Relaxed surfaces of BeSiP2 (I-42d)

Miller indices refer to the conventional cell with roughly a = 5.1 Å, c = 10.1 Å. A slab's termination, or an adsorbate's site, needn't be the most stable one. Unless it was free, the lattice is the bulk crystal's, which may come from another functional.

A (100) slab (10 Be, 20 P and 10 Si atoms), relaxed in r2SCAN+rVV10:
40
Lattice="5.1084 0 0 0 10.1782 0 0 0 26.6262" pbc="T T F"
P 1.903 1.522 6.932
P 3.463 3.198 6.935
Si 0.071 2.388 8.217
Si 2.925 10.054 8.293
Be 2.842 4.638 8.382
Be 4.537 8.332 8.526
P 3.794 6.408 9.285
P 1.227 9.019 9.438
P 1.264 3.837 9.466
P 3.939 1.259 9.728
Si 5.092 5.161 10.721
Si 2.47 7.631 10.704
Be 2.578 2.575 10.759
Be 0.051 0.001 10.86
P 1.301 1.306 11.998
P 3.752 3.885 12.022
P 3.874 8.872 12.021
P 1.258 6.38 12.098
Si 2.554 0.001 13.313
Si 0 2.601 13.313
Be 2.554 5.123 13.313
Be 0 7.644 13.313
P 3.85 6.38 14.529
P 3.807 1.306 14.628
P 1.357 3.885 14.604
P 1.234 8.872 14.605
Be 5.058 0.001 15.766
Be 2.53 2.575 15.867
Si 0.017 5.161 15.905
Si 2.639 7.631 15.923
P 1.169 1.259 16.898
P 3.844 3.837 17.16
P 3.882 9.019 17.188
P 1.314 6.408 17.341
Be 0.571 8.332 18.1
Be 2.266 4.638 18.244
Si 2.184 10.054 18.333
Si 5.037 2.388 18.41
P 3.205 1.522 19.694
P 1.645 3.198 19.691

A (001) slab (12 Be, 24 P and 12 Si atoms), relaxed in r2SCAN+rVV10:
48
Lattice="5.1084 0 0 0 10.2167 0 0 0 28.9874" pbc="T T F"
P 3.276 1.632 6.88
P 1.734 3.298 6.851
Si 5.071 2.481 8.049
Be 2.638 0.161 8.292
Be 2.311 4.688 8.325
Si 0.674 8.306 8.274
P 1.316 6.368 9.269
P 3.859 3.824 9.411
P 3.838 8.91 9.351
P 1.238 1.236 9.454
Be 2.534 2.556 10.646
Be 2.581 7.644 10.61
Si 0.002 5.157 10.671
Si 5.046 10.213 10.744
P 1.271 3.78 11.931
P 3.817 6.476 11.946
P 1.274 8.846 11.936
P 3.77 1.357 11.975
Be 5.085 2.563 13.207
Si 2.547 5.11 13.216
Be 5.104 7.665 13.222
Si 2.517 10.209 13.238
P 1.159 1.277 14.494
P 3.892 3.833 14.492
P 1.197 6.385 14.494
P 3.892 8.938 14.495
Si 2.517 2.562 15.75
Be 5.104 5.106 15.765
Si 2.547 7.661 15.771
Be 5.085 10.208 15.78
P 3.77 1.197 17.012
P 3.817 6.295 17.042
P 1.274 3.925 17.052
P 1.271 8.991 17.057
Si 5.046 2.558 18.244
Si 0.002 7.614 18.316
Be 2.534 10.215 18.342
Be 2.581 5.127 18.377
P 1.238 1.319 19.534
P 3.838 3.861 19.636
P 3.859 8.947 19.577
P 1.316 6.403 19.719
Be 2.638 2.393 20.695
Si 0.674 4.465 20.713
Be 2.311 8.083 20.663
Si 5.071 0.073 20.939
P 3.276 0.922 22.107
P 1.734 9.473 22.136

A (110) slab (10 Be, 20 P and 10 Si atoms), relaxed in r2SCAN+rVV10 with the first 16 atoms held:
40
Lattice="6.2407 0 0 -2.0593 5.8912 0 0 0 30.0704" pbc="T T F"
Be 0 0 12.326
Si 2.091 2.946 12.326
P 2.126 5.194 12.278
P -0.02 2.17 12.374
Si 3.12 0 14.132
Be -1.03 2.946 14.132
P -1.049 5.116 14.084
P 3.156 2.248 14.18
Si 0 0 15.938
P 0.036 2.248 15.89
Be 2.091 2.946 15.938
P 2.071 5.116 15.986
Be 3.12 0 17.744
P 3.101 2.17 17.696
Si -1.03 2.946 17.744
P -0.994 5.194 17.792
P 3.07 2.329 6.674
P -1.104 5.205 6.787
Si 2.875 0.304 7.311
Be 4.936 3.105 7.288
Be 2.115 2.899 8.628
Si 6.232 0.007 8.681
P 0.046 2.257 8.675
P 2.081 5.076 8.739
P 3.1 2.176 10.456
Si -1.028 2.96 10.53
Be 1.049 5.888 10.528
P -1.011 5.211 10.565
Si 2.092 2.96 19.54
P 2.109 5.211 19.506
Be 4.17 5.888 19.543
P -0.02 2.176 19.614
P -1.039 5.076 21.331
Si 3.112 0.007 21.39
P 3.166 2.257 21.396
Be -1.006 2.899 21.442
Si 5.995 0.304 22.76
Be 1.816 3.105 22.782
P 2.017 5.205 23.283
P -0.051 2.329 23.396
